Relaxed structures from a DFT study of CH3 adsorbed on Sc/Si-terminated ScSi(010) (axes c < a < b)

They can include metastable forms and reference structures, such as a clean host or a free molecule. Learned potentials proposed many of the starting structures, and made any amorphous part.

A slab (CH3Sc32Si32), relaxed in rev-vdW-DF2 with the first 32 atoms held:
68
Lattice="10.8048 0 0 -0.896 10.7675 0 0 0 22.5" pbc="T T F"
Sc 0.619 0.673 6
Sc 6.022 0.673 6
Sc 3.096 3.365 6
Sc 8.499 3.365 6
Sc 0.171 6.057 6
Sc 5.574 6.057 6
Sc 2.648 8.749 6
Sc 8.051 8.749 6
Si 3.321 0.673 6.562
Si 8.723 0.673 6.562
Si 0.395 3.365 6.562
Si 5.798 3.365 6.562
Si 2.873 6.057 6.562
Si 8.275 6.057 6.562
Si -0.053 8.749 6.562
Si 5.35 8.749 6.562
Si 4.559 2.019 8.182
Si 9.961 2.019 8.182
Si 1.634 4.711 8.182
Si 7.036 4.711 8.182
Si 4.111 7.403 8.182
Si 9.514 7.403 8.182
Si 1.186 10.095 8.182
Si 6.588 10.095 8.182
Sc 1.858 2.019 8.744
Sc 7.26 2.019 8.744
Sc 4.335 4.711 8.744
Sc 9.738 4.711 8.744
Sc 1.41 7.403 8.744
Sc 6.812 7.403 8.744
Sc 3.887 10.095 8.744
Sc 9.289 10.095 8.744
Sc 4.559 2.019 10.945
Sc 9.962 2.019 10.939
Sc 1.612 4.731 10.924
Sc 4.111 7.402 10.939
Sc 9.513 7.403 10.936
Sc 6.609 10.075 10.924
Sc 7.016 4.69 10.959
Sc 1.205 10.116 10.959
Si 1.851 2.029 11.493
Si 7.268 2.01 11.492
Si 4.325 4.717 11.493
Si 9.713 4.709 11.505
Si 1.41 7.428 11.505
Si 6.812 7.378 11.504
Si 3.897 10.087 11.492
Si 9.314 10.097 11.504
Si 6.092 0.609 13.063
Si 3.024 3.431 13.063
Si 0.664 0.689 13.181
Si 8.451 3.349 13.181
Si 5.561 6.011 13.181
Si 0.152 6.074 13.159
Si 8.069 8.732 13.159
Si 2.66 8.797 13.181
Sc 8.751 0.655 13.57
Sc 0.365 3.383 13.57
Sc 8.259 6.04 13.594
Sc 2.852 6.085 13.57
Sc 5.37 8.722 13.57
Sc -0.038 8.766 13.594
Sc 3.467 0.838 13.72
Sc 5.645 3.206 13.719
C 4.492 2.077 15.56
H 3.466 1.852 15.936
H 4.623 3.119 15.936
H 5.191 1.437 16.126

A slab (CH3Sc32Si32), relaxed in rev-vdW-DF2 with the first 32 atoms held:
68
Lattice="10.8048 0 0 -0.896 10.7675 0 0 0 22.5" pbc="T T F"
Sc 0.619 0.673 6
Sc 6.022 0.673 6
Sc 3.096 3.365 6
Sc 8.499 3.365 6
Sc 0.171 6.057 6
Sc 5.574 6.057 6
Sc 2.648 8.749 6
Sc 8.051 8.749 6
Si 3.321 0.673 6.562
Si 8.723 0.673 6.562
Si 0.395 3.365 6.562
Si 5.798 3.365 6.562
Si 2.873 6.057 6.562
Si 8.275 6.057 6.562
Si -0.053 8.749 6.562
Si 5.35 8.749 6.562
Si 4.559 2.019 8.182
Si 9.961 2.019 8.182
Si 1.634 4.711 8.182
Si 7.036 4.711 8.182
Si 4.111 7.403 8.182
Si 9.514 7.403 8.182
Si 1.186 10.095 8.182
Si 6.588 10.095 8.182
Sc 1.858 2.019 8.744
Sc 7.26 2.019 8.744
Sc 4.335 4.711 8.744
Sc 9.738 4.711 8.744
Sc 1.41 7.403 8.744
Sc 6.812 7.403 8.744
Sc 3.887 10.095 8.744
Sc 9.289 10.095 8.744
Sc 4.559 2.019 10.945
Sc 9.961 2.019 10.939
Sc 1.611 4.731 10.924
Sc 4.111 7.402 10.939
Sc 9.513 7.403 10.936
Sc 6.609 10.075 10.924
Sc 7.016 4.69 10.959
Sc 1.205 10.116 10.959
Si 1.851 2.029 11.493
Si 7.268 2.009 11.492
Si 4.324 4.717 11.493
Si 9.712 4.709 11.504
Si 1.41 7.428 11.504
Si 6.812 7.378 11.504
Si 3.897 10.087 11.492
Si 9.314 10.097 11.504
Si 6.092 0.609 13.062
Si 3.025 3.431 13.063
Si 0.664 0.689 13.181
Si 8.451 3.349 13.181
Si 5.561 6.01 13.181
Si 0.152 6.074 13.159
Si 8.069 8.732 13.159
Si 2.66 8.797 13.18
Sc 8.751 0.655 13.57
Sc 0.365 3.383 13.57
Sc 8.259 6.04 13.594
Sc 2.852 6.085 13.57
Sc 5.37 8.721 13.57
Sc -0.038 8.766 13.594
Sc 3.466 0.837 13.72
Sc 5.645 3.205 13.719
C 4.486 2.067 15.561
H 3.45 1.881 15.929
H 4.658 3.1 15.944
H 5.159 1.398 16.127

A slab (CH3Sc32Si32), relaxed in rev-vdW-DF2 with the first 32 atoms held:
68
Lattice="10.8048 0 0 -0.896 10.7675 0 0 0 22.5" pbc="T T F"
Sc 0.619 0.673 6
Sc 6.022 0.673 6
Sc 3.096 3.365 6
Sc 8.499 3.365 6
Sc 0.171 6.057 6
Sc 5.574 6.057 6
Sc 2.648 8.749 6
Sc 8.051 8.749 6
Si 3.321 0.673 6.562
Si 8.723 0.673 6.562
Si 0.395 3.365 6.562
Si 5.798 3.365 6.562
Si 2.873 6.057 6.562
Si 8.275 6.057 6.562
Si -0.053 8.749 6.562
Si 5.35 8.749 6.562
Si 4.559 2.019 8.182
Si 9.961 2.019 8.182
Si 1.634 4.711 8.182
Si 7.036 4.711 8.182
Si 4.111 7.403 8.182
Si 9.514 7.403 8.182
Si 1.186 10.095 8.182
Si 6.588 10.095 8.182
Sc 1.858 2.019 8.744
Sc 7.26 2.019 8.744
Sc 4.335 4.711 8.744
Sc 9.738 4.711 8.744
Sc 1.41 7.403 8.744
Sc 6.812 7.403 8.744
Sc 3.887 10.095 8.744
Sc 9.289 10.095 8.744
Sc 4.559 2.019 10.936
Sc 9.961 2.019 10.939
Sc 1.655 4.691 10.924
Sc 4.111 7.403 10.939
Sc 9.514 7.403 10.945
Sc 6.566 10.115 10.924
Sc 7.055 4.732 10.959
Sc 1.166 10.074 10.959
Si 1.858 1.995 11.504
Si 7.26 2.044 11.504
Si 4.359 4.713 11.504
Si 9.748 4.704 11.492
Si 1.418 7.394 11.492
Si 6.805 7.413 11.493
Si 3.862 10.093 11.504
Si 9.279 10.101 11.493
Si 0.241 5.992 13.063
Si 7.979 8.815 13.063
Si 0.607 0.627 13.18
Si 6.002 0.691 13.159
Si 3.115 3.348 13.159
Si 8.511 3.414 13.181
Si 5.619 6.074 13.181
Si 2.601 8.733 13.181
Sc 3.304 0.657 13.594
Sc 8.702 0.702 13.57
Sc 0.416 3.338 13.57
Sc 5.813 3.382 13.594
Sc 2.901 6.039 13.57
Sc 5.32 8.767 13.57
Sc 8.421 6.222 13.719
Sc -0.205 8.59 13.72
C 9.456 7.47 15.561
H 8.436 7.226 15.941
H 9.568 8.516 15.931
H 10.169 6.845 16.128
